Relaxed point defects in AsY2Te2Rb (P63/mmc)

Each is one defect in a periodic cell, named by the atoms that it adds and removes. Nearby atoms may have rearranged, and its site needn't be the most stable one. Unless it was free, the lattice is the bulk crystal's, which may come from another functional.

As in place of one Rb atom (As15Rb13Te28Y28, charge -2), relaxed in r2SCAN+rVV10:
84
Lattice="8.6141 7.46 0 10.7676 -3.73 0 -4.307 0 -23.8941" pbc="T T T"
Y 2.151 -1.256 -22.277
Y 6.416 -1.227 -22.278
Y -0.009 2.456 -22.255
Y 4.284 2.503 -22.279
Y 8.599 2.473 -22.287
Y 12.89 2.474 -22.318
Y 6.439 6.181 -22.282
Te 4.31 -2.542 -20.56
Te 4.251 5.017 -20.562
Te -2.233 1.192 -20.482
Te 2.181 1.227 -20.471
Te 10.756 1.211 -20.508
Te 6.432 1.29 -20.499
Te 8.624 4.943 -20.509
As 7.555 -3.186 -17.928
Rb 4.531 -0.246 -17.922
Rb 0.095 -0.063 -17.923
Rb 8.566 0.07 -17.922
Rb 10.898 3.698 -17.922
Rb 2.219 3.8 -17.926
Rb 6.344 4.049 -17.925
Te 8.542 -2.539 -15.363
Te 2.182 1.222 -15.375
Te 10.754 1.21 -15.34
Te 6.439 1.283 -15.344
Te 8.623 4.937 -15.34
Te 12.934 4.913 -15.281
Te 4.254 5.011 -15.281
Y 2.154 -1.264 -13.57
Y 10.763 -1.276 -13.589
Y 6.423 -1.233 -13.565
Y 4.287 2.496 -13.566
Y 8.603 2.469 -13.558
Y 6.444 6.174 -13.562
Y 12.891 2.467 -13.526
As -0.011 -0.02 -11.951
As 8.607 -0.018 -11.953
As 4.287 -0.002 -11.927
As 2.12 3.696 -11.924
As 6.451 3.711 -11.92
As 10.74 3.718 -11.912
As 15.053 3.719 -11.917
Y 8.593 -2.504 -10.353
Y 2.137 1.229 -10.324
Y 6.445 1.23 -10.321
Y 10.754 1.225 -10.321
Y 4.289 4.97 -10.327
Y 8.604 4.962 -10.316
Y 12.914 4.961 -10.323
Te 2.135 -1.253 -8.525
Te 6.453 -1.255 -8.533
Te 10.738 -1.263 -8.537
Te 4.286 2.481 -8.535
Te 8.597 2.473 -8.529
Te 12.898 2.473 -8.525
Te 6.444 6.213 -8.539
Rb -0.019 -0.008 -5.975
Rb 4.293 -0.006 -5.977
Rb 8.604 -0.008 -5.972
Rb 12.902 -0.013 -5.98
Rb 6.437 3.719 -5.978
Rb 10.749 3.724 -5.97
Rb 15.056 3.721 -5.979
Te 6.44 -1.25 -3.429
Te 10.757 -1.249 -3.416
Te 4.275 2.473 -3.416
Te 8.589 2.484 -3.418
Te 12.898 2.479 -3.421
Te 17.208 2.477 -3.427
Te 10.75 6.217 -3.413
Y 8.601 -2.493 -1.63
Y 2.131 1.231 -1.6
Y 6.44 1.232 -1.627
Y 10.748 1.239 -1.631
Y 15.057 1.234 -1.634
Y 8.593 4.974 -1.625
Y 12.91 4.967 -1.636
As 4.291 -0.015 0.001
As 8.593 0.004 -0.025
As 12.911 -0.014 0.001
As 6.422 3.702 -0.026
As 10.755 3.719 -0.031
As 15.044 3.724 -0.037
As 19.355 3.726 -0.037

As in place of one Rb atom (As15Rb13Te28Y28, charge -1, atomic moments summing to 0.5 μB), relaxed in r2SCAN+rVV10:
84
Lattice="8.6141 7.46 0 10.7676 -3.73 0 -4.307 0 -23.8941" pbc="T T T"
As -0.02 -0.009 -23.888
As 8.603 -0.021 -23.885
Y 2.151 -1.256 -22.269
Y 6.417 -1.227 -22.269
Y 4.284 2.503 -22.27
Y 8.603 2.473 -22.278
Y 12.894 2.479 -22.301
Y 6.442 6.183 -22.273
Y -0.001 2.461 -22.242
Te 4.306 -2.533 -20.555
Te 4.258 5.008 -20.556
Te -2.231 1.194 -20.463
Te 2.179 1.224 -20.47
Te 10.752 1.216 -20.503
Te 6.434 1.286 -20.499
Te 8.62 4.944 -20.508
As 7.526 -3.23 -17.928
Rb 4.523 -0.236 -17.923
Rb 0.099 -0.064 -17.921
Rb 8.566 0.067 -17.923
Rb 10.899 3.7 -17.921
Rb 2.216 3.797 -17.924
Rb 6.347 4.035 -17.924
Te 8.541 -2.54 -15.385
Te 2.18 1.22 -15.374
Te 10.752 1.213 -15.342
Te 6.439 1.278 -15.347
Te 8.62 4.939 -15.339
Te 12.929 4.925 -15.289
Te 4.26 5.004 -15.287
Y 2.154 -1.261 -13.578
Y 10.768 -1.272 -13.603
Y 6.423 -1.231 -13.576
Y 4.288 2.498 -13.575
Y 8.605 2.468 -13.567
Y 6.446 6.18 -13.572
Y 12.896 2.474 -13.545
As -0.015 -0.012 -11.957
As 8.606 -0.025 -11.959
As 4.292 -0.003 -11.934
As 12.884 -0.028 -11.933
As 6.45 3.717 -11.932
As 10.743 3.716 -11.919
As 15.059 3.722 -11.93
Y 8.594 -2.504 -10.348
Y 2.136 1.232 -10.327
Y 6.445 1.232 -10.323
Y 10.748 1.225 -10.32
Y 4.289 4.966 -10.325
Y 8.601 4.96 -10.321
Y 12.909 4.964 -10.321
Te 6.453 -1.25 -8.542
Te 10.743 -1.261 -8.542
Te 2.136 -1.249 -8.538
Te 4.291 2.48 -8.544
Te 8.598 2.476 -8.536
Te 12.903 2.477 -8.539
Te 6.444 6.21 -8.545
Rb -0.017 -0.008 -5.974
Rb 4.292 -0.005 -5.978
Rb 8.602 -0.007 -5.973
Rb 12.903 -0.012 -5.98
Rb 6.44 3.72 -5.977
Rb 10.75 3.723 -5.973
Rb 15.057 3.721 -5.978
Te 6.44 -1.248 -3.414
Te 10.755 -1.247 -3.407
Te 4.279 2.474 -3.411
Te 8.592 2.484 -3.408
Te 12.901 2.479 -3.413
Te 17.208 2.479 -3.414
Te 10.749 6.216 -3.407
Y 8.598 -2.493 -1.631
Y 2.132 1.231 -1.605
Y 6.438 1.234 -1.626
Y 10.747 1.237 -1.629
Y 15.052 1.229 -1.632
Y 8.593 4.97 -1.627
Y 12.905 4.964 -1.631
As 8.595 0.001 -0.018
As 6.42 3.706 -0.018
As 10.754 3.721 -0.02
As 15.046 3.72 -0.032
As 19.363 3.726 -0.022

Rb in place of one Te atom (As14Rb15Te27Y28, charge +1), relaxed in r2SCAN+rVV10:
84
Lattice="8.6141 7.46 0 10.7676 -3.73 0 -4.307 0 -23.8941" pbc="T T T"
As -4.287 0.009 -23.872
As 10.765 3.729 -23.879
As -0.037 0.015 -23.847
As 8.61 -0.05 -23.848
Y 0.237 2.623 -22.561
Y 6.211 -1.101 -22.547
Y 6.462 5.932 -22.545
Y 2.102 -1.24 -22.31
Y 8.627 2.436 -22.309
Y 4.302 2.478 -22.304
Y 12.942 2.515 -22.311
Te 4.434 -2.464 -20.498
Te 6.48 1.123 -20.501
Te 10.739 1.115 -20.494
Te 2.032 1.277 -20.497
Te 8.543 5.042 -20.503
Te 4.406 5.072 -20.499
Rb -2.204 1.24 -20.186
Rb 4.282 0.027 -17.888
Rb 2.192 3.724 -17.891
Rb 6.437 3.696 -17.89
Rb 10.769 3.722 -17.948
Rb 0.205 -0.124 -17.718
Rb 8.608 0.246 -17.714
Rb 14.848 3.596 -17.7
Te 8.608 -2.493 -15.464
Te 6.422 1.249 -15.302
Te 2.176 1.257 -15.299
Te 10.808 1.267 -15.323
Te 4.308 4.93 -15.294
Te 8.614 4.918 -15.328
Te 12.873 4.988 -15.32
Y 6.452 -1.249 -13.564
Y 10.762 -1.238 -13.565
Y 6.466 6.212 -13.566
Y 2.135 -1.243 -13.529
Y 4.304 2.482 -13.499
Y 8.616 2.471 -13.532
Y 12.927 2.495 -13.527
As -0.014 0.006 -11.957
As 8.61 -0.014 -11.956
As 15.086 3.734 -11.959
As 4.308 -0.011 -11.935
As 12.907 0 -11.936
As 6.468 3.736 -11.937
As 10.764 3.727 -11.93
Y 8.61 -2.488 -10.324
Y 2.147 1.245 -10.313
Y 6.459 1.24 -10.309
Y 10.766 1.24 -10.31
Y 4.31 4.976 -10.313
Y 8.611 4.97 -10.309
Y 12.921 4.973 -10.313
Te 4.303 2.493 -8.551
Te 2.157 -1.237 -8.549
Te 6.463 -1.241 -8.545
Te 10.76 -1.249 -8.548
Te 8.615 2.486 -8.539
Te 12.926 2.488 -8.546
Te 6.461 6.224 -8.546
Rb 0.015 -0.018 -5.994
Rb 4.315 0.025 -5.996
Rb 8.617 -0.01 -5.991
Rb 12.902 -0.003 -5.997
Rb 6.444 3.732 -5.992
Rb 10.782 3.74 -5.992
Rb 15.075 3.731 -5.993
Te 10.757 -1.282 -3.432
Te 6.445 -1.24 -3.43
Te 4.268 2.506 -3.424
Te 8.611 2.491 -3.447
Te 12.923 2.472 -3.417
Te 17.229 2.492 -3.432
Te 10.806 6.228 -3.423
Y 8.607 -2.489 -1.655
Y 10.775 1.213 -1.71
Y 6.455 1.277 -1.711
Y 15.107 1.285 -1.662
Y 8.664 5.006 -1.705
Y 12.97 4.961 -1.666
Y 2.158 1.249 -1.606
As 8.509 0.05 -0.084
As 10.761 3.613 -0.08
As 6.555 3.782 -0.076

Rb in place of one Te atom (As14Rb15Te27Y28, charge +3), relaxed in r2SCAN+rVV10:
84
Lattice="8.6141 7.46 0 10.7676 -3.73 0 -4.307 0 -23.8941" pbc="T T T"
As -4.269 0.017 -23.853
As -0.029 0.021 -23.861
As 8.613 -0.044 -23.859
As 10.767 3.727 -23.882
Y 6.219 -1.107 -22.541
Y 0.235 2.623 -22.537
Y 6.467 5.944 -22.539
Y 2.1 -1.239 -22.279
Y 8.637 2.436 -22.279
Y 4.31 2.483 -22.265
Y 12.948 2.527 -22.281
Te 4.417 -2.46 -20.508
Te 6.488 1.109 -20.508
Te 10.74 1.122 -20.503
Te 2.027 1.275 -20.508
Te 8.528 5.045 -20.508
Te 4.402 5.059 -20.513
Rb 8.588 -2.483 -19.956
Rb 10.765 3.726 -17.878
Rb 4.294 0.027 -17.821
Rb 2.182 3.713 -17.823
Rb 6.432 3.705 -17.821
Rb 0.245 -0.149 -17.663
Rb 8.61 0.29 -17.659
Rb 14.811 3.575 -17.656
Te 8.608 -2.491 -15.499
Te 2.183 1.256 -15.288
Te 6.417 1.258 -15.287
Te 10.814 1.271 -15.311
Te 4.302 4.923 -15.285
Te 8.612 4.912 -15.314
Te 12.867 4.995 -15.308
Y 6.455 -1.249 -13.563
Y 10.762 -1.24 -13.564
Y 6.463 6.215 -13.566
Y 2.133 -1.242 -13.516
Y 4.303 2.483 -13.483
Y 8.617 2.469 -13.518
Y 12.93 2.498 -13.515
As -0.018 0.009 -11.958
As 8.612 -0.019 -11.956
As 15.09 3.737 -11.958
As 4.31 -0.014 -11.931
As 12.905 0 -11.932
As 6.467 3.739 -11.933
As 10.765 3.727 -11.924
Y 8.611 -2.488 -10.329
Y 2.146 1.245 -10.318
Y 6.459 1.237 -10.315
Y 10.767 1.238 -10.315
Y 4.31 4.976 -10.317
Y 8.61 4.972 -10.315
Y 12.922 4.974 -10.317
Te 2.157 -1.237 -8.556
Te 6.463 -1.244 -8.55
Te 10.763 -1.248 -8.554
Te 4.304 2.492 -8.558
Te 8.615 2.487 -8.55
Te 12.926 2.489 -8.553
Te 6.462 6.224 -8.552
Rb 0.016 -0.013 -6.067
Rb 4.314 0.023 -6.069
Rb 8.621 -0.009 -6.069
Rb 12.905 -0.006 -6.068
Rb 6.451 3.733 -6.071
Rb 10.779 3.742 -6.074
Rb 15.078 3.731 -6.071
Te 8.619 2.487 -3.45
Te 10.761 -1.281 -3.425
Te 6.453 -1.238 -3.426
Te 4.28 2.513 -3.424
Te 12.926 2.476 -3.427
Te 17.235 2.495 -3.421
Te 10.808 6.23 -3.421
Y 10.761 1.212 -1.751
Y 6.439 1.266 -1.75
Y 8.644 4.981 -1.751
Y 8.579 -2.499 -1.7
Y 15.08 1.276 -1.698
Y 12.953 4.948 -1.702
Y 2.152 1.243 -1.648
As 8.523 0.056 -0.073
As 10.766 3.624 -0.072
As 6.555 3.776 -0.071

Rb in place of one Te atom (As14Rb15Te27Y28, charge +2, atomic moments summing to 0.5 μB), relaxed in r2SCAN+rVV10:
84
Lattice="8.6141 7.46 0 10.7676 -3.73 0 -4.307 0 -23.8941" pbc="T T T"
As -4.279 0.012 -23.867
As -0.032 0.018 -23.858
As 8.612 -0.046 -23.857
As 10.766 3.728 -23.883
Y 0.238 2.623 -22.551
Y 6.212 -1.103 -22.545
Y 6.463 5.934 -22.544
Y 2.1 -1.241 -22.298
Y 8.631 2.436 -22.298
Y 4.306 2.479 -22.288
Y 12.943 2.521 -22.301
Te 4.427 -2.463 -20.504
Te 6.487 1.119 -20.505
Te 10.737 1.117 -20.501
Te 2.029 1.275 -20.502
Te 8.537 5.043 -20.506
Te 4.402 5.068 -20.509
Rb 8.578 -2.486 -20.083
Rb 4.295 0.024 -17.858
Rb 2.182 3.713 -17.86
Rb 6.433 3.708 -17.858
Rb 10.767 3.725 -17.921
Rb 0.236 -0.141 -17.678
Rb 8.611 0.28 -17.672
Rb 14.821 3.58 -17.667
Te 8.607 -2.492 -15.475
Te 2.183 1.257 -15.29
Te 6.418 1.256 -15.291
Te 10.812 1.27 -15.312
Te 4.302 4.924 -15.287
Te 8.614 4.913 -15.315
Te 12.865 4.994 -15.309
Y 6.454 -1.248 -13.563
Y 10.763 -1.239 -13.563
Y 6.463 6.213 -13.565
Y 2.133 -1.241 -13.519
Y 4.303 2.483 -13.487
Y 8.616 2.469 -13.521
Y 12.929 2.498 -13.518
As -0.018 0.008 -11.956
As 8.611 -0.018 -11.955
As 15.089 3.737 -11.959
As 4.309 -0.013 -11.931
As 12.905 0.001 -11.932
As 6.467 3.738 -11.934
As 10.764 3.727 -11.926
Y 8.611 -2.488 -10.326
Y 2.145 1.245 -10.315
Y 6.459 1.237 -10.312
Y 10.765 1.239 -10.312
Y 4.31 4.976 -10.315
Y 8.61 4.972 -10.312
Y 12.921 4.972 -10.315
Te 2.157 -1.237 -8.556
Te 6.463 -1.243 -8.551
Te 10.762 -1.247 -8.553
Te 4.304 2.493 -8.559
Te 12.925 2.487 -8.553
Te 6.461 6.223 -8.551
Te 8.614 2.487 -8.549
Rb 0.013 -0.015 -6.028
Rb 4.312 0.021 -6.029
Rb 8.618 -0.008 -6.029
Rb 12.904 -0.006 -6.031
Rb 6.448 3.73 -6.03
Rb 10.777 3.739 -6.031
Rb 15.075 3.731 -6.033
Te 8.616 2.489 -3.452
Te 10.759 -1.283 -3.43
Te 6.448 -1.238 -3.428
Te 4.273 2.51 -3.426
Te 12.925 2.473 -3.421
Te 17.23 2.492 -3.425
Te 10.809 6.23 -3.424
Y 8.596 -2.493 -1.675
Y 10.769 1.212 -1.731
Y 6.449 1.273 -1.731
Y 15.096 1.281 -1.679
Y 8.657 4.997 -1.727
Y 12.965 4.955 -1.685
Y 2.156 1.247 -1.626
As 8.514 0.054 -0.083
As 10.764 3.616 -0.08
As 6.556 3.78 -0.077

Rb in place of one As atom (As13Rb15Te28Y28, charge +2), relaxed in r2SCAN+rVV10:
84
Lattice="8.6141 7.46 0 10.7676 -3.73 0 -4.307 0 -23.8941" pbc="T T T"
As 8.616 -0.048 -23.887
As 6.462 3.718 -23.879
Y 2.225 -1.235 -22.298
Y -0.022 2.422 -22.303
Y 4.253 2.548 -22.31
Y 8.611 2.463 -22.314
Y 6.421 -0.777 -22.049
Y 12.524 2.254 -22.049
Y 6.839 5.968 -22.036
Te -2.279 1.174 -20.682
Te 4.423 -2.548 -20.642
Te 4.294 5.113 -20.638
Te 2.162 1.236 -20.513
Te 8.859 4.853 -20.363
Te 10.57 1.081 -20.342
Te 6.421 1.508 -20.343
Rb 4.263 -0.049 -17.865
Rb -0.024 0.052 -17.879
Rb 2.215 3.712 -17.865
Rb 15.074 3.734 -17.85
Rb 8.5 -0.08 -17.795
Rb 10.89 3.671 -17.789
Rb 6.444 3.867 -17.79
Te 6.432 1.257 -15.351
Te 8.639 4.981 -15.351
Te 8.61 -2.511 -15.328
Te 2.148 1.237 -15.348
Te 10.759 1.209 -15.35
Te 4.288 4.988 -15.326
Te 12.94 4.978 -15.326
Y 10.77 -1.255 -13.56
Y 2.159 -1.237 -13.56
Y 6.468 -1.231 -13.557
Y 4.297 2.489 -13.562
Y 8.611 2.486 -13.578
Y 12.906 2.487 -13.558
Y 6.467 6.207 -13.557
As 10.76 3.727 -11.954
As 15.072 3.734 -11.953
As 0.001 -0.003 -11.946
As 4.312 0.003 -11.945
As 8.615 0.005 -11.949
As 2.153 3.73 -11.949
As 6.457 3.725 -11.95
Y 8.606 -2.477 -10.342
Y 2.166 1.243 -10.341
Y 6.462 1.244 -10.321
Y 10.776 1.241 -10.337
Y 4.303 4.985 -10.338
Y 8.605 4.961 -10.342
Y 12.914 4.968 -10.339
Te 10.785 -1.257 -8.573
Te 2.131 -1.247 -8.573
Te 12.923 2.495 -8.551
Te 6.463 6.241 -8.57
Te 6.435 -1.251 -8.547
Te 4.313 2.522 -8.549
Te 8.641 2.473 -8.547
Rb 8.629 -0.135 -6.108
Rb 4.182 0.059 -6.111
Rb 6.573 3.811 -6.106
Rb -0.003 -0.003 -6.049
Rb 12.857 0.019 -6.034
Rb 15.096 3.679 -6.02
Rb 10.807 3.78 -6.035
Te 8.651 2.226 -3.557
Te 4.502 2.653 -3.559
Te 6.213 -1.12 -3.537
Te 12.908 2.496 -3.387
Te 10.777 -1.379 -3.261
Te 10.649 6.28 -3.257
Te 17.35 2.559 -3.217
Y 8.232 -2.236 -1.863
Y 2.547 1.479 -1.853
Y 8.649 4.511 -1.849
Y 10.817 1.185 -1.589
Y 6.461 1.27 -1.586
Y 15.092 1.311 -1.597
Y 12.846 4.968 -1.602
Rb 10.769 -3.725 -0.002
As 4.287 -0.004 -0.007
As 8.609 0.015 -0.02
As 15.09 3.737 0.001
As 6.455 3.781 -0.013

Rb in place of one As atom (As13Rb15Te28Y28, charge +4), relaxed in r2SCAN+rVV10:
84
Lattice="8.6141 7.46 0 10.7676 -3.73 0 -4.307 0 -23.8941" pbc="T T T"
As 8.616 -0.033 -23.884
As 6.447 3.728 -23.888
As 10.787 3.746 -23.889
Y 2.241 -1.228 -22.267
Y -0.033 2.397 -22.264
Y 8.611 2.48 -22.285
Y 4.241 2.555 -22.271
Y 6.448 -0.787 -22.022
Y 12.531 2.261 -22.028
Y 6.849 5.978 -22.015
Te -2.283 1.158 -20.657
Te 4.431 -2.55 -20.647
Te 4.293 5.111 -20.644
Te 2.152 1.238 -20.5
Te 10.568 1.077 -20.346
Te 6.413 1.505 -20.344
Te 8.865 4.866 -20.346
Rb -0.027 0.041 -17.856
Rb 4.27 -0.049 -17.853
Rb 2.205 3.719 -17.851
Rb 8.501 -0.084 -17.771
Rb 10.889 3.666 -17.769
Rb 15.075 3.729 -17.832
Rb 6.445 3.865 -17.768
Te 6.429 1.255 -15.35
Te 8.638 4.978 -15.352
Te 8.609 -2.516 -15.328
Te 2.151 1.234 -15.348
Te 10.758 1.203 -15.35
Te 4.284 4.987 -15.327
Te 12.945 4.978 -15.324
Y 10.769 -1.257 -13.556
Y 2.158 -1.239 -13.557
Y 6.47 -1.232 -13.554
Y 4.296 2.492 -13.558
Y 8.611 2.485 -13.574
Y 12.906 2.486 -13.556
Y 6.466 6.206 -13.554
As 6.457 3.726 -11.95
As 10.762 3.728 -11.953
As 15.071 3.735 -11.954
As 0.001 -0.004 -11.945
As 4.312 0.003 -11.948
As 8.615 0.006 -11.948
As 12.919 0 -11.949
Y 8.607 -2.475 -10.346
Y 2.167 1.245 -10.343
Y 6.461 1.247 -10.326
Y 10.776 1.241 -10.341
Y 4.303 4.987 -10.343
Y 8.605 4.963 -10.346
Y 12.913 4.97 -10.341
Te 10.787 -1.254 -8.573
Te 2.127 -1.247 -8.574
Te 6.465 6.246 -8.573
Te 6.437 -1.245 -8.549
Te 4.315 2.528 -8.548
Te 8.643 2.476 -8.548
Te 12.921 2.496 -8.55
Rb 8.627 -0.132 -6.129
Rb -0.003 0.002 -6.067
Rb 4.183 0.065 -6.131
Rb 6.571 3.815 -6.128
Rb 12.868 0.014 -6.048
Rb 15.098 3.691 -6.043
Rb 10.801 3.78 -6.046
Te 6.207 -1.136 -3.553
Te 8.66 2.228 -3.556
Te 4.501 2.655 -3.553
Te 12.92 2.495 -3.4
Te 10.777 -1.378 -3.256
Te 10.641 6.282 -3.254
Te 17.353 2.574 -3.24
Y 8.223 -2.245 -1.884
Y 2.539 1.471 -1.873
Y 8.625 4.519 -1.876
Y 10.83 1.178 -1.629
Y 6.461 1.252 -1.615
Y 15.103 1.335 -1.635
Y 12.83 4.96 -1.632
Rb 10.767 -3.727 -0.002
As 4.283 -0.013 -0.011
As 8.625 0.003 -0.01
As 6.454 3.765 -0.016

Rb in place of one As atom (As13Rb15Te28Y28, charge +3, atomic moments summing to 0.5 μB), relaxed in r2SCAN+rVV10:
84
Lattice="8.6141 7.46 0 10.7676 -3.73 0 -4.307 0 -23.8941" pbc="T T T"
As 8.62 -0.035 -23.886
As 6.451 3.723 -23.884
As 10.781 3.747 -23.89
Y 2.239 -1.228 -22.268
Y -0.033 2.402 -22.27
Y 8.61 2.473 -22.288
Y 4.244 2.553 -22.276
Y 6.44 -0.786 -22.028
Y 12.531 2.262 -22.032
Y 6.841 5.974 -22.019
Te -2.286 1.157 -20.658
Te 4.431 -2.549 -20.639
Te 4.293 5.111 -20.636
Te 2.151 1.241 -20.498
Te 10.575 1.077 -20.341
Te 6.416 1.502 -20.337
Te 8.86 4.867 -20.349
Rb -0.024 0.044 -17.853
Rb 8.504 -0.078 -17.768
Rb 4.271 -0.047 -17.844
Rb 2.206 3.718 -17.846
Rb 10.888 3.67 -17.763
Rb 15.075 3.734 -17.832
Rb 6.446 3.864 -17.763
Te 10.759 1.207 -15.351
Te 6.43 1.256 -15.351
Te 8.638 4.981 -15.352
Te 8.611 -2.513 -15.33
Te 2.15 1.237 -15.349
Te 4.286 4.988 -15.327
Te 12.944 4.979 -15.326
Y 10.77 -1.254 -13.556
Y 2.16 -1.238 -13.556
Y 6.468 -1.232 -13.553
Y 4.296 2.49 -13.557
Y 8.611 2.485 -13.573
Y 12.906 2.487 -13.555
Y 6.466 6.208 -13.553
As 2.153 3.73 -11.95
As 6.457 3.726 -11.952
As 10.761 3.728 -11.954
As 15.072 3.733 -11.954
As 0.001 -0.002 -11.948
As 4.312 0.003 -11.947
As 8.615 0.005 -11.949
Y 8.606 -2.477 -10.349
Y 2.166 1.243 -10.346
Y 6.461 1.245 -10.329
Y 10.777 1.24 -10.344
Y 4.303 4.986 -10.345
Y 8.605 4.963 -10.349
Y 12.913 4.969 -10.345
Te 10.786 -1.257 -8.573
Te 2.13 -1.249 -8.574
Te 12.923 2.495 -8.551
Te 6.463 6.245 -8.572
Te 6.435 -1.25 -8.548
Te 4.313 2.524 -8.549
Te 8.641 2.473 -8.55
Rb 8.626 -0.133 -6.135
Rb -0.004 -0.003 -6.07
Rb 12.866 0.014 -6.055
Rb 4.184 0.061 -6.137
Rb 6.568 3.81 -6.133
Rb 10.802 3.777 -6.056
Rb 15.097 3.687 -6.046
Te 8.658 2.23 -3.56
Te 4.496 2.655 -3.558
Te 6.211 -1.135 -3.549
Te 12.918 2.495 -3.4
Te 10.779 -1.379 -3.26
Te 10.64 6.283 -3.26
Te 17.356 2.573 -3.238
Y 8.23 -2.243 -1.878
Y 2.54 1.471 -1.866
Y 8.632 4.52 -1.868
Y 10.827 1.181 -1.62
Y 6.461 1.259 -1.61
Y 15.103 1.331 -1.628
Y 12.832 4.962 -1.628
Rb 10.768 -3.727 -0.002
As 4.289 -0.014 -0.008
As 8.62 0.01 -0.013
As 6.451 3.768 -0.011

Rb in place of one As atom (As13Rb15Te28Y28, charge +1, atomic moments summing to 0.5 μB), relaxed in r2SCAN+rVV10:
84
Lattice="8.6141 7.46 0 10.7676 -3.73 0 -4.307 0 -23.8941" pbc="T T T"
As 8.613 -0.036 -23.879
As 6.454 3.714 -23.885
Y 2.208 -1.234 -22.329
Y -0.022 2.44 -22.322
Y 8.626 2.473 -22.328
Y 4.265 2.551 -22.323
Y 6.408 -0.768 -22.06
Y 12.509 2.251 -22.063
Y 6.861 5.969 -22.056
Te -2.282 1.169 -20.689
Te 4.417 -2.557 -20.64
Te 4.297 5.117 -20.648
Te 2.151 1.237 -20.519
Te 10.571 1.077 -20.327
Te 6.416 1.503 -20.338
Te 8.861 4.85 -20.349
Rb 4.25 -0.052 -17.911
Rb -0.027 0.06 -17.924
Rb 2.219 3.707 -17.914
Rb 15.073 3.732 -17.894
Rb 8.489 -0.089 -17.831
Rb 10.898 3.662 -17.823
Rb 6.445 3.872 -17.827
Te 2.147 1.236 -15.352
Te 10.759 1.206 -15.354
Te 6.43 1.255 -15.356
Te 8.638 4.983 -15.357
Te 8.61 -2.511 -15.332
Te 4.288 4.987 -15.33
Te 12.941 4.978 -15.329
Y 10.77 -1.255 -13.564
Y 2.158 -1.237 -13.565
Y 6.467 -1.23 -13.559
Y 4.296 2.489 -13.567
Y 8.61 2.486 -13.584
Y 12.905 2.486 -13.563
Y 6.468 6.208 -13.56
As 6.457 3.724 -11.95
As 10.761 3.727 -11.954
As 15.071 3.733 -11.955
As 0.002 -0.002 -11.944
As 4.311 0.004 -11.945
As 8.616 0.007 -11.949
As 2.152 3.731 -11.95
Y 8.605 -2.476 -10.339
Y 2.167 1.245 -10.336
Y 6.462 1.245 -10.315
Y 10.776 1.242 -10.332
Y 4.302 4.986 -10.335
Y 8.605 4.961 -10.34
Y 12.915 4.968 -10.334
Te 10.785 -1.256 -8.568
Te 2.131 -1.246 -8.57
Te 6.464 6.243 -8.568
Te 6.435 -1.252 -8.542
Te 4.314 2.525 -8.545
Te 8.643 2.475 -8.542
Te 12.925 2.495 -8.547
Rb 8.628 -0.141 -6.072
Rb 4.173 0.07 -6.077
Rb 6.583 3.82 -6.068
Rb -0.001 0 -6.004
Rb 12.853 0.023 -5.985
Rb 15.099 3.672 -5.977
Rb 10.823 3.784 -5.989
Te 6.209 -1.118 -3.551
Te 8.656 2.23 -3.561
Te 4.5 2.656 -3.572
Te 12.922 2.495 -3.381
Te 10.774 -1.385 -3.251
Te 10.654 6.289 -3.26
Te 17.353 2.563 -3.21
Y 8.21 -2.236 -1.844
Y 2.562 1.482 -1.836
Y 8.663 4.501 -1.839
Y 10.807 1.181 -1.577
Y 6.446 1.259 -1.572
Y 15.093 1.293 -1.577
Y 12.863 4.967 -1.571
Rb 10.767 -3.727 -0.003
As 4.284 -0.002 -0.004
As 8.617 0.019 -0.014
As 15.094 3.735 -0.001
As 6.458 3.767 -0.02

Rb in place of one Y atom (As14Rb15Te28Y27, charge -2), loosely relaxed in r2SCAN+rVV10:
84
Lattice="8.6141 7.46 0 10.7676 -3.73 0 -4.307 0 -23.8941" pbc="T T T"
Y 2.176 -1.248 -22.286
Y -0.013 2.472 -22.304
Y 4.33 2.476 -22.295
Y 8.596 2.466 -22.29
Y 12.909 2.507 -22.298
Y 6.451 6.244 -22.287
Rb 6.463 -1.248 -22.059
Te 8.61 4.967 -20.562
Te 10.744 1.186 -20.528
Te 2.208 1.25 -20.529
Te 4.262 5.015 -20.531
Te 4.027 -2.635 -20.318
Te -1.878 1.077 -20.318
Te 6.462 1.547 -20.322
Rb 4.343 -0.004 -18.011
Rb 8.582 -0.04 -18.013
Rb 2.143 3.724 -18.006
Rb 15.056 3.765 -18.013
Rb 0.229 -0.124 -17.924
Rb 10.556 3.587 -17.925
Rb 6.436 3.984 -17.927
Te 8.63 -2.513 -15.358
Te 6.462 1.26 -15.355
Te 12.894 4.962 -15.36
Te 2.18 1.249 -15.328
Te 10.757 1.204 -15.33
Te 4.277 4.995 -15.325
Te 8.608 4.965 -15.284
Y 10.769 -1.261 -13.568
Y 2.165 -1.24 -13.561
Y 6.46 -1.246 -13.604
Y 4.318 2.498 -13.569
Y 8.611 2.47 -13.561
Y 12.901 2.493 -13.568
Y 6.45 6.224 -13.56
As 0 -0.001 -11.935
As 4.314 0.002 -11.945
As 8.608 -0.01 -11.943
As 12.921 0 -11.939
As 6.459 3.73 -11.934
As 10.763 3.729 -11.933
As 15.067 3.734 -11.945
Y 8.61 -2.489 -10.318
Y 2.157 1.246 -10.319
Y 6.458 1.242 -10.313
Y 10.768 1.238 -10.32
Y 4.302 4.975 -10.315
Y 8.612 4.975 -10.314
Y 12.923 4.975 -10.32
Te 2.158 -1.238 -8.546
Te 6.463 -1.242 -8.544
Te 10.769 -1.242 -8.549
Te 4.302 2.492 -8.539
Te 8.621 2.491 -8.545
Te 12.917 2.496 -8.547
Te 6.463 6.222 -8.542
Rb 0.025 0.017 -5.94
Rb 4.321 -0.002 -5.943
Rb 8.616 -0.027 -5.939
Rb 12.902 0.016 -5.936
Rb 6.46 3.733 -5.93
Rb 10.766 3.746 -5.94
Rb 15.067 3.726 -5.941
Te 4.273 2.49 -3.464
Te 8.626 2.465 -3.463
Te 17.249 2.52 -3.472
Te 6.465 -1.258 -3.441
Te 10.767 -1.24 -3.41
Te 12.905 2.501 -3.434
Te 10.784 6.229 -3.443
Y 6.434 1.258 -1.661
Y 15.107 1.256 -1.666
Y 8.611 4.946 -1.659
Y 8.632 -2.475 -1.584
Y 2.132 1.25 -1.587
Y 10.77 1.221 -1.587
Y 12.921 4.978 -1.638
As 8.492 0.071 -0.1
As 13.044 0.057 -0.101
As 8.602 7.321 -0.1
As 4.29 -0.007 -0.037
As 6.46 3.731 -0.033
As 10.785 3.718 -0.039
As 15.073 3.748 -0.034
